Relaxed structures: I-42d ZnGeP2(110) on Fm-3m KBr(110)

3 cells of ZnGeP2(110) on 4 of KBr(110), with [1-11] along [001]; the film is strained by +0.1% and −1.6% in the plane and +0.3% along its normal. The learned potential PET-MAD placed the film on the substrate, for up to three pairs of terminations. DFT then relaxed up to 6 Å on each side of the interface, with the rest of the substrate held and the rest of the film rigid, and the same atoms of each slab alone.

The interface (32 Br, 36 Ge, 32 K, 72 P and 36 Zn atoms), relaxed in r2SCAN+rVV10:
208
Lattice="0 6.5452 0 -18.5127 0 0 0 0 53.76" pbc="T T F"
Br -16.187 6.542 6.645
Br -11.559 6.542 6.645
Br -6.93 6.542 6.645
Br -2.302 6.542 6.645
K -16.205 3.267 6.709
K -11.577 3.267 6.709
K -6.949 3.267 6.709
K -2.32 3.267 6.709
K -18.507 0 8.88
K -13.879 0 8.88
K -9.251 0 8.88
K -4.623 0 8.88
Br -13.887 3.275 8.916
Br -9.259 3.275 8.916
Br -4.631 3.275 8.916
Br -0.003 3.275 8.916
Br -16.199 0 11.242
Br -11.57 0 11.242
Br -6.942 0 11.242
Br -2.314 0 11.242
K -16.199 3.273 11.242
K -11.57 3.273 11.242
K -6.942 3.273 11.242
K -2.314 3.273 11.242
K -13.884 0 13.556
K -9.256 0 13.556
K -4.628 0 13.556
K 0 0 13.556
Br -13.884 3.273 13.556
Br -9.256 3.273 13.556
Br -4.628 3.273 13.556
Br 0 3.273 13.556
Br -16.199 0 15.87
Br -11.57 0 15.87
Br -6.942 0 15.87
Br -2.314 0 15.87
K -16.199 3.273 15.87
K -11.57 3.273 15.87
K -6.942 3.273 15.87
K -2.314 3.273 15.87
K -13.884 0 18.185
K -9.256 0 18.185
K -4.628 0 18.185
K 0 0 18.185
Br -13.884 3.273 18.185
Br -9.256 3.273 18.185
Br -4.628 3.273 18.185
Br 0 3.273 18.185
Br -16.131 0.064 20.328
Br -6.928 6.509 20.389
Br -2.322 0.008 20.462
K -11.529 3.232 20.467
K -7.009 3.186 20.477
K -16.26 3.284 20.635
K -2.296 3.261 20.59
Br -11.641 6.492 20.615
K -18.381 6.1 22.447
Br -4.762 3.697 22.5
K -9.088 5.931 22.563
K -4.625 0.367 22.778
Br -9.465 2.669 22.922
Br -18.494 2.78 23.072
K -13.063 0.893 23.529
Br -15.381 5.071 23.553
P -12.385 4.056 25.243
P -6.228 1.858 25.3
P -0.076 6.296 25.436
P -15.475 1.981 25.464
P -3.048 4.112 25.532
P -9.279 6.301 25.611
Zn -17.83 1.925 25.659
Ge -14.607 4.108 25.707
Ge -8.337 1.823 25.943
Zn -5.338 3.871 25.945
Zn -11.543 5.981 26.111
Ge -2.15 6.147 26.092
Zn -5.614 0.989 27.446
Zn -11.743 3.198 27.362
Ge -14.829 0.972 27.453
P -12.495 0.973 27.537
P -3.27 0.962 27.533
P -9.398 3.105 27.508
Ge -2.41 3.119 27.528
P -0.105 3.128 27.519
Zn -17.889 5.342 27.495
P -15.556 5.319 27.457
P -6.266 5.287 27.54
Ge -8.573 5.263 27.552
P -15.545 2.023 29.416
Ge -17.855 2.061 29.44
Zn -14.791 4.238 29.42
P -12.443 4.219 29.418
P -3.198 4.195 29.443
Ge -11.706 6.419 29.45
P -9.384 6.37 29.437
Zn -8.62 2.022 29.468
P -6.285 2.046 29.452
Ge -5.506 4.228 29.466
Zn -2.447 6.395 29.47
P -0.108 6.419 29.457
P -3.219 0.938 31.384
Zn -14.788 0.958 31.37
P -12.456 0.957 31.354
Ge -5.529 0.961 31.37
Ge -11.7 3.142 31.37
P -9.39 3.119 31.384
Zn -2.447 3.14 31.37
P -0.114 3.138 31.354
Ge -17.871 5.324 31.37
P -15.561 5.301 31.384
Zn -8.617 5.322 31.37
P -6.285 5.32 31.354
Zn -17.873 2.05 33.295
P -15.54 2.046 33.311
P -6.305 2.03 33.281
Ge -8.615 2.051 33.296
Ge -14.786 4.232 33.296
P -12.476 4.212 33.281
Zn -5.531 4.231 33.295
P -3.199 4.228 33.311
Zn -11.702 6.413 33.295
P -9.369 6.41 33.311
Ge -2.444 6.414 33.296
P -0.134 6.394 33.281
P -12.476 0.938 35.236
Ge -14.786 0.961 35.222
Zn -5.532 0.958 35.222
P -3.2 0.957 35.207
Zn -11.703 3.14 35.222
P -9.371 3.138 35.207
Ge -2.444 3.142 35.222
P -0.134 3.119 35.236
Zn -17.874 5.322 35.222
P -15.542 5.32 35.207
Ge -8.615 5.324 35.222
P -6.305 5.301 35.236
P -15.562 2.03 37.133
Zn -8.617 2.05 37.147
Ge -17.872 2.051 37.148
Zn -14.788 4.231 37.147
Ge -5.53 4.232 37.148
P -3.22 4.212 37.133
Ge -11.701 6.414 37.148
P -9.391 6.394 37.133
Zn -2.446 6.413 37.147
P -6.284 2.046 37.163
P -12.455 4.228 37.163
P -0.113 6.41 37.163
P -3.219 0.938 39.089
Zn -14.788 0.958 39.074
P -12.456 0.957 39.059
Ge -5.529 0.961 39.074
Ge -11.7 3.142 39.074
P -9.39 3.119 39.089
Zn -2.447 3.14 39.074
P -0.114 3.138 39.059
Ge -17.871 5.324 39.074
P -15.561 5.301 39.089
Zn -8.617 5.322 39.074
P -6.285 5.32 39.059
Zn -17.873 2.05 40.999
P -15.54 2.046 41.016
P -6.305 2.03 40.985
Ge -8.615 2.051 41
Ge -14.786 4.232 41
P -12.476 4.212 40.985
Zn -5.531 4.231 40.999
P -3.199 4.228 41.016
Zn -11.702 6.413 40.999
P -9.369 6.41 41.016
Ge -2.444 6.414 41
P -0.134 6.394 40.985
P -12.462 0.917 42.937
Zn -5.532 0.942 42.908
Ge -14.775 0.965 42.916
P -3.19 0.952 42.933
Zn -11.703 3.124 42.908
P -9.361 3.134 42.933
Ge -2.433 3.147 42.916
P -0.12 3.099 42.937
Zn -17.874 5.306 42.908
P -15.532 5.316 42.933
Ge -8.604 5.329 42.916
P -6.291 5.281 42.937
P -15.551 2.053 44.815
P -3.209 4.234 44.815
P -9.38 6.416 44.815
Ge -17.868 2.014 44.876
P -6.311 2.017 44.87
P -12.482 4.199 44.87
Ge -5.526 4.196 44.876
Ge -11.697 6.377 44.876
P -0.14 6.381 44.87
Zn -8.655 2.101 44.975
Zn -14.826 4.283 44.975
Zn -2.484 6.465 44.975
Zn -14.641 0.63 46.397
Ge -5.215 0.684 46.391
Zn -2.3 2.812 46.397
Ge -11.385 2.866 46.391
Ge -17.556 5.048 46.391
Zn -8.471 4.994 46.397
P -12.341 0.837 46.875
P 0 3.018 46.875
P -6.17 5.2 46.875
P -3.138 0.807 47.123
P -9.309 2.989 47.123
P -15.48 5.17 47.123

The strained slab of I-42d ZnGeP2(110) alone (36 Ge, 72 P and 36 Zn atoms), relaxed in r2SCAN+rVV10:
144
Lattice="0 6.5452 0 -18.5127 0 0 0 0 35.84" pbc="T T F"
P -6.216 1.893 6.967
P -12.386 4.076 6.967
P -0.044 6.257 6.968
P -15.407 1.918 7.237
P -3.065 4.099 7.237
P -9.236 6.28 7.236
Zn -17.7 1.706 7.722
Ge -8.277 1.763 7.737
Ge -14.447 3.946 7.736
Zn -5.359 3.887 7.722
Zn -11.53 6.069 7.721
Ge -2.106 6.128 7.737
Zn -5.589 0.995 9.127
Zn -11.759 3.177 9.126
Zn -17.93 5.358 9.127
Ge -14.774 0.913 9.23
P -3.236 0.919 9.223
P -9.406 3.101 9.223
Ge -2.433 3.094 9.23
P -15.577 5.282 9.223
Ge -8.604 5.276 9.229
P -12.459 0.944 9.286
P -0.117 3.126 9.286
P -6.289 5.307 9.286
Ge -17.853 2.046 11.195
P -15.54 1.995 11.16
Zn -8.618 2.019 11.193
P -6.272 2.037 11.168
Zn -14.788 4.201 11.193
P -12.442 4.218 11.168
Ge -5.512 4.228 11.195
P -3.198 4.176 11.16
Ge -11.682 6.41 11.195
P -9.369 6.358 11.16
Zn -2.447 6.383 11.193
P -0.101 6.4 11.168
Zn -14.785 0.949 13.106
P -12.452 0.947 13.09
P -3.216 0.928 13.12
Ge -5.526 0.951 13.106
Ge -11.697 3.133 13.106
P -9.387 3.11 13.12
Zn -2.443 3.13 13.106
P -0.111 3.129 13.09
Ge -17.868 5.314 13.106
P -15.558 5.292 13.12
Zn -8.614 5.312 13.106
P -6.282 5.311 13.09
Zn -17.869 2.04 15.031
P -15.537 2.037 15.047
Ge -8.612 2.041 15.032
P -6.302 2.021 15.017
Ge -14.782 4.223 15.032
P -12.473 4.202 15.017
Zn -5.528 4.222 15.031
P -3.195 4.219 15.047
Zn -11.698 6.404 15.031
P -9.366 6.4 15.047
Ge -2.441 6.404 15.032
P -0.131 6.384 15.017
P -3.196 0.947 16.942
P -9.367 3.129 16.942
P -15.538 5.311 16.942
P -12.472 0.928 16.972
Zn -5.528 0.949 16.958
Ge -14.782 0.951 16.958
Zn -11.699 3.13 16.958
Ge -2.44 3.133 16.958
P -0.13 3.11 16.972
Zn -17.87 5.312 16.958
Ge -8.611 5.314 16.958
P -6.301 5.292 16.972
Ge -17.868 2.041 18.884
P -15.558 2.021 18.869
Zn -8.613 2.04 18.883
P -6.28 2.037 18.899
Zn -14.784 4.222 18.883
P -12.451 4.219 18.899
Ge -5.526 4.223 18.884
P -3.216 4.202 18.869
Ge -11.697 6.404 18.884
P -9.387 6.384 18.869
Zn -2.442 6.404 18.883
P -0.109 6.4 18.899
Zn -14.785 0.949 20.81
P -12.452 0.947 20.794
P -3.216 0.928 20.824
Ge -5.526 0.951 20.81
Ge -11.697 3.133 20.81
P -9.387 3.11 20.824
Zn -2.443 3.13 20.81
P -0.111 3.129 20.794
Ge -17.868 5.314 20.81
P -15.558 5.292 20.824
Zn -8.614 5.312 20.81
P -6.282 5.311 20.794
Zn -17.869 2.04 22.735
Ge -8.612 2.041 22.736
P -6.302 2.021 22.721
Ge -14.782 4.223 22.736
P -12.473 4.202 22.721
Zn -5.528 4.222 22.735
Zn -11.698 6.404 22.735
Ge -2.441 6.404 22.736
P -0.131 6.384 22.721
P -15.537 2.037 22.751
P -3.195 4.219 22.751
P -9.366 6.4 22.751
Zn -5.529 0.933 24.644
Zn -11.7 3.114 24.644
Zn -17.87 5.296 24.644
P -12.458 0.908 24.673
P -3.186 0.943 24.669
Ge -14.771 0.956 24.652
P -9.357 3.124 24.669
Ge -2.429 3.137 24.652
P -0.116 3.09 24.673
P -15.528 5.306 24.669
Ge -8.6 5.319 24.652
P -6.287 5.271 24.673
Ge -17.865 2.004 26.612
P -15.547 2.043 26.551
P -6.307 2.007 26.606
P -12.478 4.189 26.606
Ge -5.523 4.186 26.612
P -3.205 4.225 26.551
Ge -11.694 6.368 26.612
P -9.376 6.407 26.551
P -0.136 6.371 26.606
Zn -8.651 2.092 26.711
Zn -14.822 4.274 26.711
Zn -2.48 6.455 26.711
Zn -14.638 0.621 28.133
Ge -5.211 0.674 28.126
Zn -2.296 2.802 28.133
Ge -11.382 2.856 28.126
Ge -17.553 5.038 28.126
Zn -8.467 4.984 28.133
P -12.338 0.827 28.61
P -18.509 3.009 28.61
P -6.167 5.19 28.61
P -3.135 0.797 28.859
P -9.306 2.979 28.859
P -15.476 5.161 28.859
